Relaxed structures from a DFT study of interstitial Cr in B4C (Cm)

They can include metastable forms and reference structures, such as a clean host or a free molecule. Learned potentials proposed many of the starting structures, and made any amorphous part.

A periodic cell (B96C24Cr, charge -1, net moment 1 μB), relaxed in r2SCAN with forces of up to 0.14 eV/Å left:
121
Lattice="-4.8622 0 8.8409 -8.7521 -5.594 -0.0004 8.7521 -5.594 0.0004" pbc="T T T"
B -4.383 -8.383 0.007
B 0.007 -5.598 0.005
B 0.876 -9.749 0.52
B 0.88 -7.03 0.526
B -3.508 -6.945 0.532
B 5.283 -6.941 0.465
B -3.504 -4.229 0.497
B 0.878 -4.152 0.532
B 5.259 -4.224 0.52
B 0.881 -1.421 0.542
B -1.997 -9.28 1.345
B 3.812 -7.44 1.326
B 2.384 -6.482 1.334
B -6.368 -4.689 1.336
B 2.386 -4.687 1.347
B -1.991 -3.686 1.309
B -1.982 -1.883 1.313
B -0.575 -10.271 1.418
B -4.948 -7.472 1.441
B -2 -7.478 1.35
B -6.366 -6.485 1.359
B -0.564 -6.497 1.438
B -0.567 -4.682 1.426
B -4.952 -3.684 1.359
B 3.809 -3.697 1.433
B -0.569 -0.895 1.422
B 5.332 -6.926 2.189
B -3.43 -4.232 2.214
B 0.941 -9.762 2.267
B 0.954 -7.015 2.275
B -3.443 -6.943 2.291
B 0.944 -4.166 2.276
B 5.319 -4.205 2.273
B 0.939 -1.412 2.277
B -2.564 -2.759 2.737
B -2.561 -8.378 2.789
B -6.935 -5.591 2.804
B 1.826 -5.586 2.791
B -4.475 -2.652 2.751
B -4.356 -8.374 2.905
B -8.733 -5.588 2.888
B 0.03 -5.593 2.903
C 1.049 -8.388 3.09
C -3.335 -5.581 3.107
C 5.435 -5.59 3.077
C 1.057 -2.791 3.109
B -0.285 -8.406 3.571
B 4.092 -5.608 3.573
B -0.291 -2.805 3.59
B -4.662 -5.299 3.783
C -1.616 -8.405 4.083
C -6.055 -5.63 4.101
C 2.757 -5.552 4.088
C -1.63 -2.788 4.084
C -5.177 -2.57 4.158
Cr -3.64 -3.774 4.331
B -6.813 -8.387 4.429
C -5.076 -8.383 4.396
C -9.449 -5.594 4.382
B -2.419 -5.637 4.427
C -0.687 -5.601 4.398
B -6.809 -2.807 4.405
B -2.443 -0.012 4.405
B -1.565 -9.769 4.935
B -1.535 -7.054 4.95
B -5.944 -6.951 4.942
B 2.806 -6.931 4.913
B -5.85 -4.268 4.946
B 2.818 -4.214 4.945
B -1.544 -1.425 4.936
B -1.546 -4.171 4.984
B -8.792 -4.701 5.749
B -4.389 -2.009 5.709
B -3.01 -10.295 5.843
B -4.425 -9.293 5.761
B -4.42 -7.499 5.763
B 1.396 -7.488 5.843
B -8.794 -6.502 5.763
B -0.018 -6.511 5.769
B -0.021 -4.71 5.77
B -7.357 -3.708 5.833
B -3.006 -0.931 5.841
B -7.373 -7.493 5.865
B -2.955 -6.565 5.88
B 1.385 -3.709 5.863
B -2.952 -4.79 6.024
B -4.373 -3.857 6.091
B -1.486 -9.786 6.675
B -1.445 -7.051 6.689
B -5.86 -6.98 6.697
B -5.907 -4.241 6.738
B -1.418 -4.207 6.728
B 2.903 -4.226 6.691
B -5.807 -1.393 6.655
B -1.486 -1.437 6.684
B -4.979 -8.395 7.211
B -9.369 -5.605 7.2
B -0.557 -5.614 7.212
B -6.778 -8.4 7.332
B -11.165 -5.607 7.316
B -6.776 -2.796 7.315
B -4.999 -2.817 7.27
B -2.354 -5.638 7.369
C -1.335 -8.418 7.487
C 3.066 -5.614 7.488
C -1.363 -2.812 7.522
C -5.747 -5.632 7.553
B 1.718 -5.613 7.942
B -2.678 -8.397 7.976
B -7.088 -5.599 8.003
B -2.717 -2.809 7.987
C -4.017 -8.387 8.495
C -8.431 -5.593 8.492
C 0.393 -5.573 8.482
C -4.038 -2.774 8.544
B -4.856 -11.186 8.831
C -7.509 -8.385 8.818
B -0.465 -8.391 8.787
C -11.879 -5.593 8.816
C -3.119 -5.595 8.825
C -7.496 -2.778 8.779

A periodic cell (B96C24Cr, charge -1, net moment 3 μB), relaxed in r2SCAN with forces of up to 0.19 eV/Å left:
121
Lattice="-4.8622 0 8.8409 -8.7521 -5.594 -0.0004 8.7521 -5.594 0.0004" pbc="T T T"
B 0.009 -5.599 0.003
B 4.366 -2.798 0.004
B 0.876 -9.75 0.522
B -3.507 -6.958 0.525
B 0.881 -7.031 0.526
B 5.274 -6.948 0.467
B -3.514 -4.237 0.504
B 0.878 -4.153 0.528
B 5.258 -4.234 0.515
B 0.886 -1.42 0.544
B -1.995 -9.294 1.34
B -1.995 -7.495 1.339
B 3.809 -7.441 1.325
B 2.383 -6.484 1.335
B -6.369 -4.69 1.337
B 2.387 -4.692 1.343
B -1.987 -3.697 1.301
B -1.982 -1.883 1.307
B -0.571 -10.277 1.42
B -4.945 -7.481 1.437
B -6.36 -6.487 1.36
B -0.564 -6.502 1.435
B -0.564 -4.687 1.423
B -4.955 -3.688 1.368
B 3.809 -3.706 1.43
B -0.564 -0.895 1.423
B 5.332 -6.942 2.199
B -3.423 -4.234 2.222
B 0.941 -9.763 2.269
B -3.43 -6.968 2.272
B 0.953 -7.017 2.275
B 0.948 -4.169 2.272
B 5.317 -4.217 2.268
B 0.947 -1.41 2.28
B -2.531 -2.774 2.71
B -2.559 -8.392 2.781
B -6.923 -5.585 2.807
B 1.827 -5.588 2.791
B -4.502 -2.657 2.759
B -4.353 -8.382 2.899
B -8.726 -5.589 2.893
B 0.032 -5.598 2.9
C 1.039 -8.388 3.092
C -3.325 -5.623 3.084
C 5.43 -5.602 3.079
C 1.072 -2.793 3.102
B -0.295 -8.407 3.571
B 4.088 -5.612 3.583
B -0.273 -2.806 3.575
B -4.621 -5.27 3.737
C -1.625 -8.405 4.085
C -6.014 -5.603 4.094
C 2.753 -5.545 4.092
C -1.607 -2.787 4.08
C -5.221 -2.56 4.159
B -6.804 -8.379 4.424
C -5.07 -8.378 4.392
B 1.933 -8.396 4.406
C -9.449 -5.594 4.385
B -2.422 -5.625 4.415
C -0.685 -5.607 4.396
Cr -3.583 -3.651 4.37
B -2.447 -0.016 4.407
B -1.568 -9.77 4.936
B -1.55 -7.052 4.949
B -5.929 -6.938 4.933
B 2.794 -6.919 4.928
B 2.822 -4.207 4.943
B -1.542 -1.422 4.938
B -5.842 -4.249 4.953
B -1.517 -4.189 4.973
B -4.408 -2.01 5.725
B -3.011 -10.296 5.845
B -4.423 -9.289 5.761
B -4.419 -7.493 5.763
B -8.793 -6.497 5.762
B -0.028 -6.511 5.762
B -8.794 -4.697 5.752
B -0.019 -4.707 5.774
B -7.364 -3.704 5.839
B -3.011 -0.934 5.846
B -7.368 -7.483 5.855
B 1.383 -7.486 5.85
B -2.966 -6.548 5.877
B 1.388 -3.702 5.859
B -2.97 -4.78 6.05
B -4.391 -3.865 6.116
B -1.488 -9.786 6.675
B -5.86 -6.975 6.693
B -1.449 -7.046 6.693
B -5.907 -4.242 6.745
B -1.427 -4.207 6.723
B 2.904 -4.22 6.69
B -5.832 -1.382 6.669
B -1.486 -1.439 6.684
B -4.981 -8.391 7.209
B -9.37 -5.605 7.2
B -0.562 -5.621 7.214
B -6.778 -8.398 7.324
B -11.164 -5.606 7.317
B -6.789 -2.793 7.317
B -5.013 -2.803 7.277
B -2.343 -5.647 7.377
C -1.347 -8.417 7.491
C 3.064 -5.598 7.498
C -1.368 -2.816 7.519
C -5.753 -5.635 7.56
B 1.718 -5.619 7.947
B -2.687 -8.4 7.983
B -7.092 -5.609 8.009
B -2.727 -2.808 7.976
C -4.024 -8.388 8.498
C -8.436 -5.598 8.494
C 0.39 -5.584 8.48
C -4.042 -2.771 8.546
C -7.507 -8.395 8.81
B -0.472 -8.39 8.793
B -13.603 -5.591 8.833
C -11.877 -5.594 8.817
C -3.117 -5.596 8.826
C -7.5 -2.785 8.783

A periodic cell (B96C24Cr, charge +1, net moment 3 μB), relaxed in r2SCAN with forces of up to 0.13 eV/Å left:
121
Lattice="-4.8622 0 8.8409 -8.7521 -5.594 -0.0004 8.7521 -5.594 0.0004" pbc="T T T"
B -4.375 -8.387 0.004
B 0.005 -5.597 0.004
B 0.87 -9.747 0.515
B 0.877 -7.031 0.526
B -3.509 -6.949 0.528
B 5.274 -6.941 0.47
B -3.511 -4.23 0.494
B 0.876 -4.152 0.53
B 5.255 -4.227 0.524
B 0.883 -1.422 0.533
B -1.995 -9.285 1.346
B -1.993 -7.484 1.349
B 3.81 -7.432 1.327
B -6.366 -6.486 1.348
B 2.38 -6.48 1.335
B -6.375 -4.687 1.326
B 2.384 -4.687 1.347
B -1.989 -3.696 1.304
B -1.983 -1.876 1.295
B -0.575 -10.275 1.418
B -4.951 -7.478 1.434
B -0.566 -6.497 1.436
B -0.568 -4.685 1.427
B -4.956 -3.694 1.366
B 3.806 -3.701 1.433
B -0.564 -0.896 1.419
B 5.33 -6.933 2.208
B -3.438 -4.208 2.23
B 0.936 -9.76 2.261
B -3.437 -6.968 2.275
B 0.95 -7.015 2.271
B 0.945 -4.168 2.276
B 5.318 -4.213 2.271
B 0.946 -1.412 2.273
B -2.502 -2.757 2.7
B -4.521 -2.673 2.748
B -2.564 -8.387 2.794
B -6.939 -5.579 2.788
B 1.826 -5.588 2.793
B -4.357 -8.388 2.905
B -8.732 -5.59 2.891
B 0.03 -5.597 2.902
C 1.025 -8.389 3.083
C -3.316 -5.576 3.111
C 5.438 -5.598 3.082
C 1.078 -2.787 3.101
B -0.311 -8.407 3.554
B -4.676 -5.603 3.585
B 4.097 -5.576 3.579
B -0.267 -2.836 3.557
C -1.63 -8.406 4.091
C -6.008 -5.594 4.085
C 2.761 -5.561 4.089
C -1.598 -2.798 4.082
C -5.261 -2.633 4.139
B -6.805 -8.382 4.425
C -5.073 -8.382 4.395
B 1.899 -8.386 4.394
C -9.448 -5.598 4.382
B -2.418 -5.633 4.444
C -0.686 -5.612 4.399
Cr -3.513 -3.503 4.427
B -2.441 -0.012 4.407
B -1.563 -9.77 4.937
B 2.789 -6.931 4.928
B -5.829 -4.209 4.932
B 2.825 -4.216 4.945
B -1.531 -1.418 4.941
B -1.54 -7.062 4.954
B -5.935 -6.948 4.955
B -1.487 -4.203 4.985
B -8.789 -4.709 5.749
B -3.006 -10.293 5.845
B -4.419 -9.291 5.764
B -4.421 -7.496 5.77
B 1.379 -7.496 5.848
B -8.79 -6.502 5.768
B -0.031 -6.518 5.771
B -0.002 -4.718 5.782
B -7.356 -3.719 5.835
B -4.424 -1.965 5.759
B -3.002 -0.929 5.846
B -7.373 -7.487 5.861
B -2.97 -6.551 5.874
B 1.393 -3.704 5.86
B -2.932 -4.785 6.01
B -4.395 -3.861 6.093
B -1.482 -9.783 6.677
B -5.86 -6.976 6.702
B -1.458 -7.044 6.699
B 2.917 -6.976 6.67
B -5.894 -4.241 6.745
B -1.418 -4.199 6.733
B 2.905 -4.22 6.691
B -1.481 -1.436 6.69
B -4.98 -8.392 7.214
B -9.365 -5.603 7.202
B -0.561 -5.616 7.22
B -6.777 -8.397 7.332
B -11.16 -5.604 7.318
B -6.79 -2.798 7.316
B -5.019 -2.799 7.277
B -2.352 -5.633 7.38
C -1.352 -8.414 7.495
C 3.054 -5.603 7.495
C -1.357 -2.81 7.522
C -5.751 -5.626 7.552
B -2.693 -8.405 7.988
B -7.092 -5.621 8.011
B 1.715 -5.587 7.968
B -2.698 -2.785 8.019
C -4.029 -8.385 8.5
C -8.433 -5.595 8.499
C 0.383 -5.576 8.49
C -4.036 -2.781 8.531
B -4.854 -11.186 8.828
C -7.505 -8.384 8.82
B -0.475 -8.387 8.792
C -11.879 -5.591 8.81
C -3.123 -5.591 8.828
C -7.506 -2.789 8.783

A periodic cell (B96C24Cr, charge +1, net moment 5 μB), relaxed in r2SCAN with forces of up to 0.14 eV/Å left:
121
Lattice="-4.8622 0 8.8409 -8.7521 -5.594 -0.0004 8.7521 -5.594 0.0004" pbc="T T T"
B 0.869 -9.726 0.51
B 0.871 -7.055 0.509
B 5.254 -6.954 0.519
B -3.442 -6.945 0.496
B -3.496 -4.233 0.518
B 0.817 -4.222 0.485
B 5.312 -4.243 0.496
B 0.821 -1.371 0.486
B -1.963 -9.282 1.335
B -1.963 -7.502 1.332
B 2.378 -6.56 1.349
B -6.321 -6.346 1.323
B 2.431 -4.844 1.319
B -6.374 -4.631 1.348
B -1.995 -3.7 1.34
B -1.995 -1.896 1.338
B -0.567 -10.254 1.421
B 3.818 -7.494 1.426
B -4.825 -7.371 1.418
B -0.567 -6.526 1.423
B -0.598 -4.72 1.422
B 3.928 -3.815 1.42
B -4.934 -3.692 1.428
Cr 2.151 -2.797 1.359
B -0.598 -0.872 1.423
B -3.376 -9.826 2.272
B 0.933 -9.738 2.269
B -3.377 -6.956 2.273
B 0.935 -7.043 2.267
B 5.325 -6.967 2.27
B -7.869 -6.944 2.294
B -3.425 -4.22 2.268
B 0.882 -4.242 2.294
B -2.519 -8.39 2.785
B 1.809 -5.639 2.795
B -6.944 -5.547 2.796
B -2.555 -2.796 2.788
B -4.311 -8.39 2.893
B -8.745 -5.559 2.909
B 0.008 -5.629 2.909
B -4.346 -2.797 2.9
C 1.071 -8.39 3.104
C -3.284 -5.591 3.1
C 5.469 -5.597 3.101
C 1.055 -2.797 3.118
B -0.264 -8.391 3.594
B -4.633 -5.584 3.564
B 4.119 -5.603 3.564
B -0.293 -2.797 3.574
C -1.602 -8.391 4.089
C -5.977 -5.585 4.064
C 2.774 -5.601 4.064
C -1.621 -2.795 4.087
B -6.801 -8.392 4.427
C -5.062 -8.389 4.375
B -11.176 -5.596 4.422
C -9.452 -5.579 4.395
B -2.423 -5.594 4.422
C -0.701 -5.606 4.394
B -6.8 -2.797 4.413
C -5.069 -2.796 4.387
B -1.558 -9.748 4.947
B -1.556 -7.034 4.947
B 2.823 -6.956 4.936
B -5.929 -6.95 4.925
B -5.926 -4.23 4.935
B -1.556 -4.16 4.944
B 2.826 -4.238 4.925
B -1.553 -1.434 4.944
B -4.417 -9.293 5.745
B -4.417 -7.491 5.742
B -2.997 -10.278 5.846
B -7.373 -7.479 5.843
B 1.376 -7.482 5.842
B -8.795 -6.49 5.756
B -2.997 -6.503 5.848
B -0.046 -6.499 5.761
B -8.799 -4.691 5.759
B -0.043 -4.7 5.754
B -7.375 -3.704 5.843
B -4.422 -3.698 5.756
B 1.38 -3.707 5.845
B -4.422 -1.897 5.754
B -2.999 -4.684 5.851
B -2.998 -0.908 5.853
B -1.481 -9.763 6.691
B -5.854 -6.97 6.67
B -1.48 -7.019 6.69
B 2.891 -6.964 6.681
B -5.86 -4.223 6.679
B -1.476 -4.173 6.688
B 2.9 -4.217 6.669
B -1.475 -1.421 6.688
B -4.977 -8.39 7.184
B -9.358 -5.591 7.206
B -0.605 -5.595 7.206
B -5.002 -2.796 7.189
B -6.76 -8.391 7.306
B -11.156 -5.585 7.316
B -2.404 -5.604 7.317
B -6.786 -2.798 7.314
C -1.348 -8.391 7.515
C -5.725 -5.604 7.494
C 3.028 -5.584 7.495
C -1.31 -2.797 7.501
B -2.695 -8.39 7.971
B -7.069 -5.578 7.958
B 1.683 -5.609 7.959
B -2.67 -2.796 7.954
C -4.037 -8.39 8.476
C -8.397 -5.581 8.486
C 0.356 -5.605 8.486
C -4.044 -2.795 8.463
B -4.88 -11.152 8.82
B -9.188 -8.392 8.819
C -7.461 -8.39 8.799
B -4.88 -5.63 8.82
C -3.14 -5.639 8.797
C -11.892 -5.547 8.798
B -9.229 -2.798 8.831
C -7.5 -2.796 8.809

A periodic cell (B96C24Cr, charge +5, net moment 1 μB), relaxed in r2SCAN with forces of up to 0.27 eV/Å left:
121
Lattice="-4.8622 0 8.8409 -8.7521 -5.594 -0.0004 8.7521 -5.594 0.0004" pbc="T T T"
B 0.866 -9.749 0.504
B -3.508 -6.963 0.498
B 0.871 -7.037 0.502
B 5.208 -6.919 0.493
B -3.54 -4.267 0.493
B 0.916 -4.17 0.482
B 5.248 -4.228 0.499
B 0.915 -1.432 0.484
B -2.001 -9.294 1.323
B -1.999 -7.497 1.317
B -6.333 -6.48 1.31
B 2.371 -6.501 1.324
B -6.382 -4.692 1.321
B 2.417 -4.71 1.31
B -2.082 -3.709 1.299
B -2.084 -1.89 1.299
B -0.575 -10.267 1.428
B -4.941 -7.488 1.414
B 3.795 -7.48 1.429
B -0.578 -6.52 1.424
B -0.525 -4.739 1.428
B -4.957 -3.709 1.428
B 3.812 -3.705 1.415
B -0.533 -0.859 1.433
B -3.429 -6.973 2.246
B 5.325 -4.216 2.248
B 0.95 -9.744 2.26
B -7.721 -6.994 2.283
B 0.947 -7.042 2.259
B 5.285 -6.939 2.272
B -3.464 -4.25 2.27
B 1.013 -4.209 2.277
Cr -0.554 -2.797 2.342
B -2.546 -8.391 2.769
B -6.912 -5.568 2.798
B 1.838 -5.625 2.796
B -2.6 -2.797 2.829
B -4.332 -8.391 2.883
B -8.723 -5.551 2.927
B 0.031 -5.645 2.921
B -4.391 -2.801 2.915
C 1.072 -8.395 3.087
C -3.3 -5.605 3.074
C 5.451 -5.586 3.08
C 1.14 -2.806 3.143
B -0.271 -8.39 3.579
B -4.64 -5.608 3.562
B 4.11 -5.576 3.563
C -1.615 -8.39 4.064
C -5.977 -5.585 4.076
C 2.772 -5.598 4.074
C -1.522 -2.793 4.091
B -6.687 -8.39 4.395
C -5.014 -8.386 4.385
B 1.943 -8.391 4.405
C -9.463 -5.566 4.378
B -2.448 -5.613 4.393
C -0.715 -5.621 4.372
B 6.304 -5.576 4.396
C -5.079 -2.796 4.396
B 0.109 -2.836 4.519
B -1.57 -9.738 4.927
B -1.565 -7.041 4.926
B 2.815 -6.956 4.936
B -5.908 -6.926 4.928
B 2.84 -4.261 4.929
B -5.932 -4.23 4.936
B -1.582 -4.186 4.917
B -1.572 -1.402 4.918
B -4.426 -9.3 5.749
B -8.838 -6.489 5.705
B -0.045 -6.504 5.739
B -8.799 -4.681 5.738
B -0.093 -4.694 5.69
B -3.008 -10.282 5.838
B -7.385 -7.491 5.795
B -4.422 -7.484 5.752
B 1.376 -7.479 5.831
B -3.005 -6.498 5.841
B -3.021 -4.683 5.837
B -7.38 -3.704 5.839
B -4.433 -3.698 5.757
B 1.372 -3.685 5.794
B -4.429 -1.897 5.755
B -3.018 -0.908 5.836
B -1.486 -9.762 6.675
B -5.862 -6.954 6.687
B -1.475 -7.013 6.673
B 2.886 -6.969 6.683
B -5.867 -4.216 6.682
B -1.506 -4.169 6.679
B 2.889 -4.232 6.687
B -1.504 -1.421 6.678
B -5.016 -8.392 7.203
B -9.363 -5.6 7.193
B -0.606 -5.58 7.188
B -4.991 -2.796 7.204
B -6.81 -8.389 7.31
B -11.159 -5.595 7.301
B -2.405 -5.591 7.3
B -6.787 -2.797 7.305
C -1.371 -8.386 7.5
C -5.738 -5.588 7.504
C 3.018 -5.598 7.504
C -1.352 -2.795 7.482
B -2.725 -8.391 7.96
B -7.088 -5.599 7.962
B 1.668 -5.592 7.964
B -2.699 -2.795 7.954
C -4.065 -8.394 8.483
C -8.424 -5.608 8.476
C 0.331 -5.58 8.477
C -4.036 -2.799 8.494
C -7.519 -8.392 8.788
B -0.511 -8.392 8.813
C -11.871 -5.591 8.792
B -4.851 -5.603 8.803
C -3.117 -5.598 8.79
B 3.902 -5.588 8.803
C -7.559 -2.795 8.77
B -0.496 -2.799 8.814

A periodic cell (B96C24Cr, charge +1, net moment 1 μB), relaxed in r2SCAN with forces of up to 0.11 eV/Å left:
121
Lattice="-4.8622 0 8.8409 -8.7521 -5.594 -0.0004 8.7521 -5.594 0.0004" pbc="T T T"
B -0.047 -5.572 0.009
B 4.372 -2.804 0.003
B -0.043 -0.037 0.007
B 0.778 -9.785 0.495
B -3.511 -6.964 0.533
B 0.781 -7.008 0.495
B 5.299 -6.954 0.511
B -3.452 -4.251 0.512
B 0.864 -4.155 0.513
B 5.244 -4.238 0.531
B 0.869 -1.453 0.513
B 2.374 -6.402 1.312
B -6.381 -4.8 1.31
B -1.971 -1.914 1.349
B -0.615 -10.319 1.445
B -2.01 -9.302 1.355
Cr 2.11 -8.399 1.357
B -4.947 -7.495 1.439
B -2.01 -7.497 1.354
B 3.926 -7.477 1.434
B -6.377 -6.53 1.356
B -0.615 -6.477 1.446
B -0.573 -4.668 1.439
B 2.372 -4.672 1.354
B -4.825 -3.722 1.435
B -1.972 -3.697 1.352
B 3.804 -3.706 1.441
B -0.57 -0.941 1.44
B -3.439 -6.978 2.284
B 0.872 -6.982 2.328
B -7.882 -4.222 2.326
B -3.392 -4.243 2.288
B 0.934 -4.16 2.284
B 5.314 -4.226 2.282
B -3.392 -1.366 2.287
B 0.938 -1.447 2.284
B -2.562 -8.399 2.801
B -6.943 -5.639 2.808
B 1.809 -5.562 2.809
B -2.524 -2.804 2.805
B -4.356 -8.4 2.916
B -8.753 -5.632 2.918
B 0.001 -5.573 2.92
B -4.296 -2.804 2.939
C 1.062 -8.399 3.146
C -3.296 -5.606 3.112
C 5.459 -5.597 3.111
C 1.081 -2.804 3.114
B -0.285 -8.397 3.61
B -4.637 -5.621 3.6
B 4.117 -5.583 3.596
B -0.258 -2.804 3.599
C -1.623 -8.397 4.096
C -5.985 -5.606 4.083
C 2.77 -5.595 4.082
C -1.597 -2.804 4.096
B -6.799 -8.398 4.43
C -5.073 -8.397 4.405
C -9.454 -5.61 4.404
B -2.426 -5.604 4.431
C -0.7 -5.589 4.406
C -5.06 -2.802 4.401
B -2.426 -0.006 4.432
B -6.797 -2.805 4.452
B 2.822 -6.954 4.949
B -5.927 -4.246 4.946
B -1.559 -9.76 4.958
B -5.932 -6.964 4.957
B -1.557 -7.036 4.958
B -1.557 -4.162 4.955
B 2.825 -4.236 4.955
B -1.552 -1.445 4.953
B -4.416 -9.301 5.772
B -4.417 -7.498 5.77
B -8.798 -6.506 5.772
B -0.048 -6.496 5.77
B -8.799 -4.708 5.767
B -0.047 -4.697 5.772
B -4.416 -3.707 5.762
B -4.416 -1.903 5.761
B -2.997 -10.286 5.862
B -7.376 -7.492 5.861
B 1.378 -7.486 5.863
B -2.998 -6.509 5.863
B -2.998 -4.692 5.853
B -7.373 -3.714 5.865
B 1.378 -3.71 5.862
B -2.996 -0.917 5.856
B -1.478 -9.767 6.699
B -5.858 -6.974 6.701
B -1.478 -7.029 6.698
B 2.899 -6.976 6.692
B -5.852 -4.226 6.689
B -1.485 -4.177 6.699
B 2.895 -4.227 6.7
B -1.482 -1.431 6.699
B -4.977 -8.397 7.21
B -9.365 -5.601 7.215
B -0.615 -5.599 7.216
B -4.972 -2.804 7.204
B -6.78 -8.399 7.335
B -11.165 -5.606 7.32
B -2.415 -5.597 7.319
B -6.754 -2.805 7.325
C -1.312 -8.397 7.492
C -5.739 -5.594 7.514
C 3.013 -5.607 7.515
C -1.351 -2.804 7.522
B -7.085 -5.619 7.975
B 1.667 -5.583 7.976
B -2.697 -2.805 7.979
B -2.589 -8.395 8.182
C -4.04 -8.396 8.509
C -8.412 -5.61 8.504
C 0.339 -5.591 8.505
C -4.033 -2.804 8.499
C -7.509 -8.396 8.825
C -11.91 -5.645 8.797
C -3.161 -5.557 8.797
B -9.162 -2.806 8.791
C -7.448 -2.804 8.818

A periodic cell (B96C24Cr, charge -1, net moment 1 μB), relaxed in r2SCAN with forces of up to 0.13 eV/Å left:
121
Lattice="-4.8622 0 8.8409 -8.7521 -5.594 -0.0004 8.7521 -5.594 0.0004" pbc="T T T"
B -0.13 -5.633 0.017
B -0.004 -0.019 0
B 0.868 -9.769 0.519
B -3.534 -6.994 0.502
B 0.905 -7.05 0.485
B 5.205 -6.934 0.509
B 5.226 -4.265 0.509
B -3.55 -4.211 0.51
B 0.884 -4.181 0.517
B 0.873 -1.452 0.522
B -1.99 -7.673 1.323
B -6.374 -6.51 1.332
B 2.361 -6.508 1.342
B -6.377 -4.709 1.331
B 2.389 -4.729 1.325
B -0.565 -10.306 1.44
B -2.019 -9.382 1.359
B -4.961 -7.514 1.426
B 3.766 -7.467 1.425
B -0.521 -6.796 1.409
Cr -2.018 -5.566 1.373
B -4.975 -3.693 1.423
B 3.791 -3.743 1.427
B -2.014 -3.498 1.363
B -2.057 -1.802 1.369
B -0.575 -0.905 1.449
B -0.524 -4.271 1.638
B 0.948 -9.781 2.272
B 0.957 -7.065 2.262
B -3.448 -7.029 2.282
B 5.246 -6.935 2.28
B 5.281 -4.261 2.277
B -3.469 -4.169 2.289
B 1.041 -4.115 2.282
B 0.956 -1.446 2.275
B -2.6 -8.462 2.809
B -6.929 -5.609 2.787
B 1.781 -5.609 2.779
B -2.645 -2.728 2.837
B -4.382 -8.431 2.908
B -8.714 -5.611 2.911
B -0.063 -5.628 2.856
B -4.403 -2.772 2.91
C 1.099 -8.417 3.108
C -3.293 -5.603 3.097
C 5.419 -5.597 3.135
B -0.309 -3.036 3.124
C 1.147 -2.785 3.11
B -0.272 -8.379 3.506
B -4.643 -5.604 3.552
B 4.069 -5.603 3.583
C -1.556 -2.816 3.992
C -1.604 -8.416 4.062
C -5.973 -5.607 4.078
C 2.724 -5.61 4.075
C -5.086 -8.418 4.395
C -9.435 -5.616 4.392
B -2.437 -5.607 4.434
C -0.711 -5.615 4.387
B -6.814 -2.817 4.433
C -5.097 -2.791 4.396
B 1.928 -2.794 4.434
B -2.412 -0.027 4.419
B -1.541 -9.774 4.94
B -1.566 -7.051 4.932
B -5.926 -6.974 4.948
B 2.802 -6.961 4.946
B -5.934 -4.244 4.947
B 2.807 -4.248 4.939
B -1.557 -4.149 4.899
B -1.502 -1.483 4.899
B -0.058 -4.706 5.741
B -2.987 -10.307 5.844
B -4.424 -9.326 5.757
B -4.426 -7.527 5.754
B -8.781 -6.515 5.765
B -3.015 -6.519 5.845
B -0.062 -6.508 5.758
B -8.785 -4.715 5.767
B -3.011 -4.684 5.832
B -4.433 -3.694 5.752
B 1.367 -3.717 5.846
B -4.427 -1.899 5.755
B -2.976 -0.936 5.832
B -7.371 -7.492 5.857
B 1.364 -7.498 5.852
B -7.377 -3.72 5.86
B -5.851 -6.978 6.686
B -1.501 -7.026 6.68
B 2.884 -6.98 6.692
B -10.224 -4.192 6.689
B -5.851 -4.242 6.686
B -1.498 -4.178 6.663
B 2.884 -4.238 6.686
B -1.467 -1.443 6.677
B -4.988 -8.416 7.197
B -9.33 -5.611 7.219
B -0.636 -5.599 7.188
B -4.992 -2.805 7.203
B -6.789 -8.41 7.313
B -11.143 -5.617 7.313
B -2.433 -5.597 7.313
B -6.793 -2.803 7.319
C -5.688 -5.61 7.443
C -1.364 -8.399 7.503
C 3.008 -5.609 7.525
C -1.366 -2.819 7.506
B -2.704 -8.425 7.977
B 1.655 -5.603 7.971
B -2.709 -2.807 7.984
B -6.885 -5.58 8.29
C -4.034 -8.428 8.481
C -8.379 -5.602 8.52
C 0.31 -5.598 8.471
C -4.041 -2.804 8.493
C -7.543 -8.458 8.791
B -0.522 -8.373 8.836
C -11.884 -5.61 8.805
C -3.152 -5.588 8.821
B -0.513 -2.836 8.833
C -7.551 -2.74 8.8
